Relaxed structures from a DFT study of these cases:
- tricarbonyl(trimethylenemethane)ruthenium adsorbed on a full inhibitor layer of butyltrihydroxysilane (bound by Si(nBu)(OH)3 + NH2* → SiC4H11O3* + NH3; 3.4 per nm²) on amorphous Si3N4 with 4.3 NH2 and 4.3 NH per nm²
- the reaction [C4H11O3Si]* + Ru(tmm)(CO)3 → [C4H11O3Si]Ru(tmm)(CO)2* + CO (Ru(tmm)(CO)3 = tricarbonyl(trimethylenemethane)ruthenium) at a full inhibitor layer of butyltrihydroxysilane (bound by Si(nBu)(OH)3 + NH2* → SiC4H11O3* + NH3; 3.4 per nm²) on amorphous Si3N4 with 4.3 NH2 and 4.3 NH per nm²
- the reaction N-H* + Ru(tmm)(CO)3 → N-Ru(CO)3(tmm·H)* (Ru(tmm)(CO)3 = tricarbonyl(trimethylenemethane)ruthenium) at a full inhibitor layer of butyltrihydroxysilane (bound by Si(nBu)(OH)3 + NH2* → SiC4H11O3* + NH3; 3.4 per nm²) on amorphous Si3N4 with 4.3 NH2 and 4.3 NH per nm²
- the reaction Ru(tmm)(CO)3 → Ru(tmm)(CO)2* + CO (Ru(tmm)(CO)3 = tricarbonyl(trimethylenemethane)ruthenium) at a full inhibitor layer of butyltrihydroxysilane (bound by Si(nBu)(OH)3 + NH2* → SiC4H11O3* + NH3; 3.4 per nm²) on amorphous Si3N4 with 4.3 NH2 and 4.3 NH per nm²
- tricarbonyl(trimethylenemethane)ruthenium adsorbed on a full inhibitor layer of butyltrihydroxysilane (bound by Si(nBu)(OH)3 + NH2* → SiC4H11O3* + NH3; 3.4 per nm²), less one molecule per cell, on amorphous Si3N4 with 4.3 NH2 and 4.3 NH per nm²
- the reaction [C4H11O3Si]* + Ru(tmm)(CO)3 → [C4H11O3Si]Ru(tmm)(CO)2* + CO (Ru(tmm)(CO)3 = tricarbonyl(trimethylenemethane)ruthenium) at a full inhibitor layer of butyltrihydroxysilane (bound by Si(nBu)(OH)3 + NH2* → SiC4H11O3* + NH3; 3.4 per nm²), less one molecule per cell, on amorphous Si3N4 with 4.3 NH2 and 4.3 NH per nm²
- the reaction N-H* + Ru(tmm)(CO)3 → N-Ru(CO)3(tmm·H)* (Ru(tmm)(CO)3 = tricarbonyl(trimethylenemethane)ruthenium) at a full inhibitor layer of butyltrihydroxysilane (bound by Si(nBu)(OH)3 + NH2* → SiC4H11O3* + NH3; 3.4 per nm²), less one molecule per cell, on amorphous Si3N4 with 4.3 NH2 and 4.3 NH per nm²
- the reaction Ru(tmm)(CO)3 → Ru(tmm)(CO)2* + CO (Ru(tmm)(CO)3 = tricarbonyl(trimethylenemethane)ruthenium) at a full inhibitor layer of butyltrihydroxysilane (bound by Si(nBu)(OH)3 + NH2* → SiC4H11O3* + NH3; 3.4 per nm²), less one molecule per cell, on amorphous Si3N4 with 4.3 NH2 and 4.3 NH per nm²

They can include metastable forms and reference structures, such as a clean host or a free molecule. Learned potentials proposed many of the starting structures, and made any amorphous part.

A slab (C12H55N43O9Si34), relaxed in r2SCAN+rVV10 with the first 39 atoms held:
153
Lattice="10.7284 0 0 0.5929 10.8538 0 0 0 27.5" pbc="T T F"
H 2.188 4.547 6
H 5.754 2.33 6.18
H 10.494 4.261 6.169
H 3.997 7.335 6.398
H 6.981 8.052 6.417
H 3.483 2.948 6.589
H 6.258 10.457 6.727
H 5.228 4.859 6.786
Si 1.007 4.577 6.898
H 1.956 8.568 7.009
H 10.335 1.802 7.178
N 3.734 6.919 7.282
Si 5.192 1.868 7.478
N 3.711 2.662 7.536
N 8.811 6.255 7.483
H 2.967 10.382 7.474
N 5.474 0.144 7.553
H 8.732 0.884 7.605
H 11.187 8.916 7.608
N 0.959 6.191 7.706
Si 7.428 7.49 7.714
N 8.138 0.096 7.828
Si 4.791 5.75 7.882
Si 2.231 7.385 7.867
N 10.335 8.554 8.019
N 1.193 3.546 8.275
Si 10.277 6.88 8.401
N 3.258 10.443 8.433
Si 10.619 2.415 8.501
N 6.178 6.616 8.522
Si 6.697 0.455 8.707
N 6.376 2.136 8.839
Si 2.889 3.427 8.774
Si 9.291 9.658 8.783
Si 8.696 4.95 8.914
N 7.897 8.588 8.904
N 9.094 3.269 8.985
N 3.942 4.813 9.137
N 2.371 7.853 9.543
N 0.548 1.137 9.547
Si 2.266 0.795 9.618
Si 3.484 9.261 9.632
Si 7.498 3.026 9.846
N 9.796 5.964 9.784
N 7.278 4.743 9.9
N 3.077 2.263 10.003
N 4.979 8.636 10.004
Si 6.636 8.93 10.029
Si 6.415 6.196 10.213
N 7.1 10.539 10.339
N 9.644 10.541 10.3
Si 3.923 5.08 10.825
N 3.428 10.558 10.818
Si 10.527 0.271 10.875
Si 1.974 7.056 11.095
N 6.981 7.608 11.114
N 5.004 6.273 11.234
N 2.304 5.334 11.294
Si 10.032 5.748 11.444
N 7.794 2.454 11.463
Si 8.426 10.354 11.503
Si 3.659 2.446 11.626
N 4.641 3.785 11.605
Si 4.754 7.937 11.619
N 0.975 9.681 11.578
N 0.387 7.051 11.727
N 10.508 4.107 11.795
N 3.055 7.973 12.149
N 10.493 1.354 12.244
N 4.736 1.272 12.265
Si 9.43 2.758 12.275
N 8.977 8.857 12.296
Si 4.381 10.709 12.279
Si 1.416 4.253 12.368
Si 10.644 8.568 12.375
H 5.097 4.017 12.484
N 8.74 6.05 12.526
Si 7.921 7.534 12.522
Si 6.458 1.77 12.584
N 2.218 2.708 12.592
N 5.257 9.278 12.616
Si 2.151 9.364 12.802
N 7.376 0.367 12.899
H 8.407 5.271 13.086
Si 1.257 1.4 13.222
N 2.926 10.829 13.326
H 5.734 9.159 13.499
N 6.239 2.875 13.849
N 0.868 8.787 13.839
H 7.935 10.697 13.767
N 9.055 3.203 13.909
O 1.31 4.926 13.861
H 3.216 6.949 13.894
O 7.113 7.638 13.937
H 6.988 3.468 14.171
H 5.407 2.932 14.417
H 9.88 3.573 14.371
H 8.705 2.441 14.483
H 3.15 3.251 14.451
H 0.993 8.04 14.513
O 0.816 1.763 14.746
H 9.506 6.486 14.76
O 3.125 6.647 14.816
H 10.818 9.951 14.854
O 3.507 3.988 14.972
Si 2.4 5.207 15.07
H 6.039 5.48 15.313
O 9.374 7.256 15.325
Si 7.847 7.872 15.41
O 10.462 10.65 15.475
O 7.978 9.47 15.676
H 8.861 9.889 15.732
H 2.865 10.609 15.785
Si 0.332 0.799 16.002
H 7.59 5.056 16.036
C 6.611 5.514 16.247
H 0.5 4.854 16.488
O 2.241 10.814 16.49
C 6.812 6.985 16.647
C 1.509 5.232 16.699
H 1.074 7.365 16.783
H 5.84 7.479 16.757
H 5.744 3.659 16.879
H 9.449 2.268 17.079
C 5.898 4.66 17.294
H 3.486 7.109 17.334
C 10.376 1.776 17.403
H 1.969 4.48 17.351
H 4.898 5.07 17.467
C 1.413 6.567 17.453
H 7.31 7.061 17.619
H 0.342 2.577 17.676
C 2.724 6.981 18.109
H 0.641 6.485 18.227
H 9.448 0.048 18.326
H 2.279 9.094 18.283
H 7.68 4.216 18.449
C 10.091 0.885 18.622
C 6.653 4.555 18.612
H 3.07 6.166 18.756
C 2.592 8.264 18.919
H 0.3 0.438 18.969
H 6.701 5.515 19.131
H 6.172 3.845 19.287
H 8.478 2.049 19.43
H 3.54 8.541 19.385
H 1.852 8.148 19.715
C 9.431 1.633 19.774
H 10.055 2.489 20.052
H 9.155 10.746 20.729
C 9.198 0.743 20.987
H 10.142 0.345 21.365
H 8.714 1.286 21.799

A slab (C12H55N43O9Si34), relaxed in r2SCAN+rVV10 with the first 39 atoms held:
153
Lattice="10.7284 0 0 0.5929 10.8538 0 0 0 27.5" pbc="T T F"
H 2.188 4.547 6
H 5.754 2.33 6.18
H 10.494 4.261 6.169
H 3.997 7.335 6.398
H 6.981 8.052 6.417
H 3.483 2.948 6.589
H 6.258 10.457 6.727
H 5.228 4.859 6.786
Si 1.007 4.577 6.898
H 1.956 8.568 7.009
H 10.335 1.802 7.178
N 3.734 6.919 7.282
Si 5.192 1.868 7.478
N 3.711 2.662 7.536
N 8.811 6.255 7.483
H 2.967 10.382 7.474
N 5.474 0.144 7.553
H 8.732 0.884 7.605
H 11.187 8.916 7.608
N 0.959 6.191 7.706
Si 7.428 7.49 7.714
N 8.138 0.096 7.828
Si 4.791 5.75 7.882
Si 2.231 7.385 7.867
N 10.335 8.554 8.019
N 1.193 3.546 8.275
Si 10.277 6.88 8.401
N 3.258 10.443 8.433
Si 10.619 2.415 8.501
N 6.178 6.616 8.522
Si 6.697 0.455 8.707
N 6.376 2.136 8.839
Si 2.889 3.427 8.774
Si 9.291 9.658 8.783
Si 8.696 4.95 8.914
N 7.897 8.588 8.904
N 9.094 3.269 8.985
N 3.942 4.813 9.137
N 2.371 7.853 9.543
Si 2.269 0.796 9.617
N 0.55 1.143 9.557
Si 3.482 9.261 9.631
Si 7.496 3.026 9.849
N 9.796 5.965 9.787
N 7.279 4.744 9.902
N 3.093 2.257 9.992
N 4.978 8.641 9.999
Si 6.635 8.932 10.027
Si 6.411 6.194 10.211
N 7.1 10.539 10.337
N 9.644 10.545 10.302
Si 3.917 5.079 10.824
N 3.419 10.555 10.82
Si 10.525 0.276 10.883
Si 1.971 7.052 11.092
N 6.973 7.609 11.117
N 4.997 6.275 11.221
N 2.292 5.33 11.28
N 7.787 2.461 11.471
Si 10.028 5.75 11.45
Si 8.423 10.362 11.503
Si 3.66 2.445 11.622
N 4.637 3.789 11.612
Si 4.758 7.935 11.612
N 0.972 9.683 11.584
N 0.385 7.053 11.733
N 10.498 4.11 11.811
N 3.054 7.968 12.146
N 4.735 1.267 12.252
N 10.483 1.349 12.263
Si 9.421 2.758 12.288
N 8.973 8.86 12.297
Si 4.382 10.707 12.273
Si 1.419 4.237 12.357
Si 10.64 8.571 12.374
N 2.201 2.691 12.541
H 5.052 4.041 12.506
N 8.741 6.061 12.541
Si 7.913 7.54 12.524
Si 6.448 1.773 12.59
N 5.253 9.276 12.614
Si 2.154 9.357 12.797
N 7.373 0.373 12.899
H 8.38 5.273 13.069
Si 1.268 1.403 13.211
N 2.928 10.82 13.328
H 5.738 9.157 13.492
H 3.44 6.746 13.679
N 0.869 8.782 13.844
H 7.922 10.694 13.765
N 6.193 2.85 13.874
N 9.037 3.193 13.922
O 1.353 4.888 13.864
O 7.104 7.652 13.942
H 6.918 3.453 14.228
O 3.714 6.077 14.333
H 5.333 2.881 14.403
H 9.854 3.571 14.392
H 8.685 2.429 14.491
H 0.965 8.024 14.51
H 9.437 6.532 14.739
O 0.878 1.772 14.756
H 10.886 9.946 14.905
Si 2.524 5.173 14.989
O 9.331 7.273 15.349
H 2.682 3.002 15.402
O 3.269 3.767 15.399
Si 7.836 7.968 15.396
O 8.029 9.581 15.537
H 2.959 10.6 15.608
O 10.567 10.641 15.555
H 8.919 9.968 15.666
Si 0.47 0.774 16.018
H 0.826 6.558 16.094
C 1.712 6.009 16.435
O 2.41 10.771 16.386
H 5.706 7.565 16.477
H 3.029 7.722 16.549
H 6.795 6.226 16.72
C 6.742 7.322 16.737
H 1.316 5.236 17.107
H 9.818 2.411 17.181
C 2.624 6.958 17.223
C 10.671 1.782 17.464
H 3.493 6.411 17.609
H 0.76 2.473 17.706
H 9.206 8.123 17.847
H 1.067 8.229 17.97
C 7.085 7.854 18.135
H 6.883 8.93 18.169
C 1.907 7.652 18.376
H 9.455 0.307 18.476
H 8.769 6.547 18.456
C 8.535 7.614 18.547
H 3.223 9.361 18.532
C 10.318 0.944 18.699
H 0.417 0.263 18.931
H 6.422 7.394 18.875
H 1.469 6.892 19.034
C 2.826 8.569 19.17
H 3.67 8.013 19.586
H 9.206 2.495 19.686
C 10.018 1.8 19.925
C 8.828 8.095 19.959
H 2.3 9.041 20.002
H 0.166 2.419 20.146
H 8.609 9.161 20.057
H 9.876 7.947 20.225
H 8.215 7.566 20.693
H 8.735 0.399 20.97
C 9.648 0.972 21.147
H 10.439 0.259 21.391
H 9.481 1.599 22.023

A slab (C19H61N43O12RuSi34), relaxed in r2SCAN+rVV10 with the first 39 atoms held:
170
Lattice="10.7284 0 0 0.5929 10.8538 0 0 0 32.5" pbc="T T F"
H 2.188 4.547 6
H 5.754 2.33 6.18
H 10.494 4.261 6.169
H 3.997 7.335 6.398
H 6.981 8.052 6.418
H 3.483 2.948 6.589
H 6.258 10.457 6.727
H 5.228 4.859 6.786
Si 1.007 4.577 6.898
H 1.956 8.568 7.009
H 10.335 1.802 7.179
N 3.734 6.919 7.282
Si 5.192 1.868 7.478
N 3.711 2.662 7.536
N 8.811 6.255 7.483
H 2.967 10.382 7.474
N 5.474 0.144 7.553
H 8.732 0.884 7.606
H 11.187 8.916 7.608
N 0.959 6.191 7.706
Si 7.428 7.49 7.714
N 8.138 0.096 7.828
Si 4.791 5.75 7.882
Si 2.231 7.385 7.867
N 10.335 8.554 8.019
N 1.193 3.546 8.275
Si 10.277 6.88 8.401
N 3.258 10.443 8.433
Si 10.619 2.415 8.501
N 6.178 6.616 8.522
Si 6.697 0.455 8.707
N 6.376 2.136 8.839
Si 2.889 3.427 8.774
Si 9.291 9.658 8.783
Si 8.696 4.95 8.914
N 7.897 8.588 8.904
N 9.094 3.269 8.985
N 3.942 4.813 9.137
N 2.371 7.853 9.543
Si 2.275 0.799 9.621
N 0.554 1.147 9.564
Si 3.482 9.264 9.634
Si 7.486 3.029 9.85
N 9.8 5.965 9.777
N 7.276 4.745 9.899
N 3.118 2.257 9.989
N 4.979 8.643 10.006
Si 6.635 8.931 10.03
Si 6.408 6.196 10.21
N 7.099 10.54 10.345
N 9.641 10.537 10.305
Si 3.912 5.079 10.821
N 3.428 10.561 10.821
Si 10.517 0.282 10.888
Si 1.971 7.052 11.088
N 6.971 7.606 11.117
N 4.992 6.275 11.215
N 2.286 5.328 11.26
Si 10.041 5.751 11.432
N 7.749 2.469 11.48
Si 8.422 10.35 11.511
Si 3.647 2.44 11.636
Si 4.755 7.936 11.618
N 0.962 9.696 11.613
N 4.62 3.801 11.671
N 0.387 7.059 11.726
N 10.505 4.109 11.771
N 3.046 7.972 12.145
N 4.731 1.27 12.282
N 10.443 1.358 12.258
Si 9.408 2.78 12.268
Si 1.414 4.221 12.329
N 8.967 8.848 12.301
Si 4.373 10.699 12.289
Si 10.636 8.569 12.383
N 2.166 2.661 12.502
N 8.746 6.047 12.502
Si 7.909 7.52 12.524
Si 6.445 1.754 12.616
H 4.85 4.153 12.596
N 5.259 9.27 12.625
Si 2.142 9.351 12.823
N 7.378 0.364 12.914
H 8.403 5.245 13.027
Si 1.231 1.394 13.212
N 2.912 10.82 13.329
H 3.404 6.771 13.595
H 5.626 9.135 13.56
N 9 3.329 13.847
O 1.388 4.868 13.836
H 8.009 10.715 13.795
N 0.859 8.746 13.875
O 7.131 7.551 13.958
N 6.244 2.751 14.068
H 6.83 3.582 14.081
H 5.278 3.041 14.239
O 3.741 6.088 14.205
H 9.817 3.669 14.346
H 8.527 2.674 14.459
H 9.4 6.135 14.539
H 1.004 7.921 14.451
O 0.768 1.747 14.73
Si 2.654 5.075 14.883
O 3.544 3.705 14.979
H 9.576 9.133 15.248
H 3.229 2.895 15.418
O 9.126 6.462 15.406
Si 7.939 7.603 15.412
H 1.114 9.928 15.447
H 3.295 0.469 15.526
O 8.649 9.081 15.507
H 9.323 1.523 15.605
O 5.756 10.175 15.611
C 5.679 0.331 15.868
O 2.911 1.128 16.116
Si 1.264 1.08 16.167
H 0.927 6.093 16.247
Ru 6.519 1.938 16.288
O 1.29 10.412 16.274
C 8.627 1.177 16.357
H 8.625 3.929 16.387
H 2.984 7.632 16.383
C 1.94 5.728 16.464
H 5.794 7.741 16.529
H 8.671 0.119 16.569
C 6.777 7.362 16.822
H 6.653 6.284 16.982
C 5.074 2.848 17.092
C 8.014 3.419 17.123
C 2.766 6.845 17.117
H 1.802 4.908 17.178
C 8.235 2.043 17.422
H 10.757 2.823 17.367
H 3.741 6.45 17.425
C 0.815 2.11 17.629
O 4.332 3.357 17.811
H 9.327 7.489 17.822
H 1.702 2.702 17.882
H 7.616 4.053 17.908
H 7.371 9.121 17.913
H 1.114 7.903 17.983
C 7.261 8.048 18.107
C 7.241 1.456 18.278
C 2.067 7.477 18.314
H 3.138 9.357 18.257
H 7.296 0.394 18.48
H 10.298 0.617 18.58
C 8.585 7.499 18.628
C 0.385 1.293 18.855
H 8.451 6.451 18.921
H 6.499 7.954 18.888
H 1.823 6.694 19.042
C 2.908 8.562 18.971
H 6.805 2.06 19.066
H 1.21 0.648 19.178
H 3.853 8.157 19.341
H 9.361 9.329 19.485
H 9.895 2.86 19.667
C 9.134 8.306 19.796
H 2.385 9.015 19.816
C 10.667 2.168 20.021
H 10.055 7.871 20.189
H 0.779 2.788 20.352
H 8.412 8.361 20.615
H 9.259 0.762 20.871
C 10.128 1.347 21.184
H 0.152 0.646 21.553
H 9.822 1.98 22.018
O 8.763 8.384 25.496
C 9.196 8.788 26.453

A slab (C18H61N43O11RuSi34), relaxed in r2SCAN+rVV10 with the first 39 atoms held:
168
Lattice="10.7284 0 0 0.5929 10.8538 0 0 0 32.5" pbc="T T F"
H 2.188 4.547 6
H 5.754 2.33 6.18
H 10.494 4.261 6.169
H 3.997 7.335 6.398
H 6.981 8.052 6.418
H 3.483 2.948 6.589
H 6.258 10.457 6.727
H 5.228 4.859 6.786
Si 1.007 4.577 6.898
H 1.956 8.568 7.009
H 10.335 1.802 7.179
N 3.734 6.919 7.282
Si 5.192 1.868 7.478
N 3.711 2.662 7.536
N 8.811 6.255 7.483
H 2.967 10.382 7.474
N 5.474 0.144 7.553
H 8.732 0.884 7.606
H 11.187 8.916 7.608
N 0.959 6.191 7.706
Si 7.428 7.49 7.714
N 8.138 0.096 7.828
Si 4.791 5.75 7.882
Si 2.231 7.385 7.867
N 10.335 8.554 8.019
N 1.193 3.546 8.275
Si 10.277 6.88 8.401
N 3.258 10.443 8.433
Si 10.619 2.415 8.501
N 6.178 6.616 8.522
Si 6.697 0.455 8.707
N 6.376 2.136 8.839
Si 2.889 3.427 8.774
Si 9.291 9.658 8.783
Si 8.696 4.95 8.914
N 7.897 8.588 8.904
N 9.094 3.269 8.985
N 3.942 4.813 9.137
N 2.371 7.853 9.543
Si 2.276 0.799 9.621
N 0.554 1.148 9.563
Si 3.482 9.264 9.635
N 9.8 5.965 9.776
Si 7.486 3.029 9.85
N 7.276 4.745 9.899
N 3.119 2.257 9.989
N 4.979 8.644 10.006
Si 6.635 8.931 10.031
Si 6.408 6.196 10.21
N 7.099 10.54 10.344
N 9.641 10.539 10.304
Si 3.912 5.078 10.821
N 3.428 10.561 10.821
Si 10.516 0.283 10.888
Si 1.971 7.052 11.088
N 6.969 7.607 11.117
N 4.991 6.276 11.214
N 2.286 5.328 11.26
Si 10.041 5.75 11.432
N 7.749 2.47 11.481
Si 8.421 10.351 11.51
Si 3.648 2.439 11.635
Si 4.756 7.936 11.618
N 0.962 9.696 11.61
N 4.62 3.801 11.671
N 0.387 7.058 11.726
N 10.504 4.108 11.771
N 3.046 7.973 12.145
N 4.731 1.27 12.281
N 10.442 1.358 12.258
Si 9.408 2.78 12.269
Si 1.414 4.22 12.329
N 8.967 8.848 12.298
Si 4.373 10.7 12.289
Si 10.636 8.57 12.381
N 2.166 2.661 12.5
N 8.745 6.046 12.5
Si 7.909 7.52 12.524
Si 6.445 1.754 12.616
H 4.849 4.153 12.596
N 5.259 9.27 12.626
Si 2.141 9.351 12.822
N 7.377 0.362 12.914
H 8.406 5.245 13.03
Si 1.231 1.395 13.212
N 2.912 10.82 13.329
H 3.409 6.768 13.594
H 5.627 9.136 13.561
N 9 3.33 13.847
O 1.389 4.868 13.835
H 8.012 10.715 13.796
N 0.858 8.749 13.873
O 7.135 7.554 13.96
N 6.244 2.75 14.067
H 6.827 3.583 14.08
H 5.277 3.035 14.243
O 3.749 6.076 14.191
H 9.817 3.67 14.347
H 8.524 2.678 14.462
H 9.41 6.147 14.528
H 0.999 7.927 14.454
O 0.769 1.749 14.729
Si 2.658 5.072 14.879
O 3.542 3.699 14.976
H 9.584 9.156 15.231
H 3.23 2.892 15.421
O 9.153 6.49 15.394
Si 7.955 7.619 15.407
H 1.115 9.931 15.445
H 3.295 0.469 15.527
O 8.655 9.103 15.486
H 9.328 1.533 15.61
O 5.759 10.179 15.609
C 5.682 0.335 15.871
O 2.91 1.129 16.116
Si 1.264 1.083 16.167
H 0.942 6.109 16.246
Ru 6.52 1.942 16.293
O 1.289 10.415 16.273
C 8.629 1.188 16.36
H 8.624 3.939 16.383
H 3.009 7.637 16.359
C 1.955 5.739 16.458
H 5.822 7.756 16.548
H 8.677 0.13 16.576
C 6.809 7.378 16.829
H 6.688 6.299 16.991
C 5.072 2.85 17.093
C 8.011 3.431 17.119
C 2.793 6.854 17.099
H 1.817 4.924 17.178
C 8.238 2.056 17.425
H 10.758 2.827 17.368
H 3.769 6.455 17.399
C 0.816 2.113 17.629
O 4.327 3.361 17.808
H 9.374 7.516 17.799
H 1.704 2.705 17.882
H 7.614 4.067 17.902
H 7.412 9.138 17.914
H 1.156 7.925 17.978
C 7.308 8.065 18.108
H 3.19 9.37 18.223
C 7.246 1.47 18.282
C 2.111 7.495 18.3
H 7.304 0.408 18.488
H 10.295 0.624 18.581
C 8.641 7.52 18.613
C 0.387 1.295 18.855
H 8.515 6.47 18.903
H 6.556 7.968 18.899
C 2.964 8.579 18.943
H 1.87 6.717 19.035
H 6.808 2.074 19.068
H 1.21 0.646 19.173
H 3.912 8.171 19.302
H 9.417 9.351 19.469
H 9.907 2.865 19.676
C 9.198 8.325 19.779
H 2.455 9.037 19.793
C 10.678 2.168 20.024
H 10.125 7.892 20.159
H 0.793 2.785 20.354
H 8.485 8.372 20.606
H 9.266 0.768 20.877
C 10.141 1.346 21.187
H 0.162 0.638 21.548
H 9.844 1.976 22.027

A slab (C19H61N43O12RuSi34), relaxed in r2SCAN+rVV10 with the first 39 atoms held:
170
Lattice="10.7284 0 0 0.5929 10.8538 0 0 0 32.5" pbc="T T F"
H 2.188 4.547 6
H 5.754 2.33 6.18
H 10.494 4.261 6.169
H 3.997 7.335 6.398
H 6.981 8.052 6.418
H 3.483 2.948 6.589
H 6.258 10.457 6.727
H 5.228 4.859 6.786
Si 1.007 4.577 6.898
H 1.956 8.568 7.009
H 10.335 1.802 7.179
N 3.734 6.919 7.282
Si 5.192 1.868 7.478
N 3.711 2.662 7.536
N 8.811 6.255 7.483
H 2.967 10.382 7.474
N 5.474 0.144 7.553
H 8.732 0.884 7.606
H 11.187 8.916 7.608
N 0.959 6.191 7.706
Si 7.428 7.49 7.714
N 8.138 0.096 7.828
Si 4.791 5.75 7.882
Si 2.231 7.385 7.867
N 10.335 8.554 8.019
N 1.193 3.546 8.275
Si 10.277 6.88 8.401
N 3.258 10.443 8.433
Si 10.619 2.415 8.501
N 6.178 6.616 8.522
Si 6.697 0.455 8.707
N 6.376 2.136 8.839
Si 2.889 3.427 8.774
Si 9.291 9.658 8.783
Si 8.696 4.95 8.914
N 7.897 8.588 8.904
N 9.094 3.269 8.985
N 3.942 4.813 9.137
N 2.371 7.853 9.543
Si 2.273 0.8 9.618
N 0.554 1.153 9.555
Si 3.481 9.26 9.629
N 9.788 5.987 9.784
Si 7.485 3.026 9.874
N 7.273 4.746 9.892
N 3.106 2.264 9.998
N 4.972 8.626 9.986
Si 6.621 8.924 10.005
Si 6.412 6.196 10.217
N 7.08 10.527 10.329
N 9.629 10.564 10.285
Si 3.932 5.071 10.829
N 3.425 10.556 10.813
Si 10.509 0.297 10.87
Si 1.999 7.063 11.099
N 6.937 7.632 11.143
N 4.998 6.272 11.227
N 2.329 5.342 11.329
Si 10.057 5.752 11.435
N 7.761 2.494 11.516
N 0.971 9.687 11.512
Si 8.408 10.313 11.462
Si 3.675 2.435 11.633
Si 4.799 7.942 11.626
N 4.654 3.791 11.665
N 10.549 4.107 11.717
N 0.422 7.049 11.756
N 4.761 1.257 12.239
N 3.065 8.002 12.15
N 8.985 8.824 12.242
N 10.452 1.366 12.256
Si 9.423 2.82 12.262
Si 1.426 4.224 12.349
Si 10.651 8.584 12.35
Si 4.387 10.709 12.264
N 2.201 2.681 12.539
N 8.741 6.021 12.486
Si 7.945 7.497 12.523
H 4.97 4.126 12.57
Si 6.475 1.734 12.711
N 5.213 9.27 12.686
Si 2.136 9.41 12.751
N 7.27 0.225 12.871
H 6.132 9.434 13.075
Si 1.239 1.407 13.206
H 8.618 5.292 13.196
N 2.928 10.847 13.295
H 7.881 0.094 13.662
N 9.06 3.381 13.827
H 2.824 7.11 13.753
N 0.834 8.924 13.806
O 1.28 4.777 13.886
O 7.143 7.629 13.92
N 6.458 2.478 14.233
H 8.212 2.985 14.242
H 6.216 3.464 14.267
H 3.869 1.885 14.517
H 9.845 3.453 14.46
O 5.305 5.811 14.632
H 4.365 6.099 14.628
H 0.959 8.3 14.588
H 4.111 3.629 14.706
O 2.798 6.765 14.68
O 0.81 1.69 14.75
H 10.166 6.962 15.106
H 2.935 10.483 15.127
C 3.787 2.719 15.205
Si 1.61 5.726 15.152
Si 6.303 6.996 15.17
H 2.738 2.844 15.473
H 4.369 8.413 15.546
H 5.847 9.32 15.649
H 10.601 10.232 15.619
O 8.226 9.867 15.71
C 7.351 0.111 15.863
C 10.79 6.463 15.856
C 5.375 8.393 15.978
O 2.607 10.543 16.05
Si 0.829 0.814 16.15
H 10.208 5.586 16.172
O 7.32 6.174 16.157
O 10.113 0.054 16.303
H 4.125 0.356 16.307
Ru 6.709 1.847 16.329
C 4.539 2.451 16.457
C 8.294 2.919 16.518
H 3.16 4.809 16.526
O 2.212 4.947 16.455
H 8.104 6.626 16.48
H 5.395 4.421 16.597
H 0.832 8.285 16.776
C 4.623 1.115 16.893
O 9.173 3.534 16.911
C 5.314 3.456 17.086
C 11.05 7.361 17.075
H 9.073 8.198 17.165
H 0.776 2.939 17.342
H 3.474 7.176 17.496
C 5.253 8.362 17.504
C 1.072 1.921 17.61
H 4.951 6.246 17.699
H 2.149 1.981 17.801
H 1.011 6.848 17.754
C 9.785 7.718 17.846
H 4.757 9.279 17.842
H 4.705 0.881 17.948
C 4.445 7.171 18.001
H 6.248 8.35 17.969
C 7.01 1.392 18.125
H 5.456 3.458 18.16
H 9.318 6.792 18.211
H 10.017 1.334 18.69
H 10.462 9.6 18.651
C 0.355 1.486 18.891
C 10.046 8.659 19.014
H 0.733 0.511 19.22
O 7.221 1.115 19.214
C 4.242 7.168 19.509
H 9.13 8.883 19.565
H 10.85 3.463 19.686
H 10.76 8.22 19.715
H 3.657 6.305 19.833
H 3.714 8.069 19.83
C 0.508 2.495 20.024
H 5.2 7.14 20.035
H 1.574 2.648 20.226
H 9.452 1.925 21.116
C 10.521 2.061 21.295
H 0.187 1.108 21.657
H 10.636 2.794 22.095
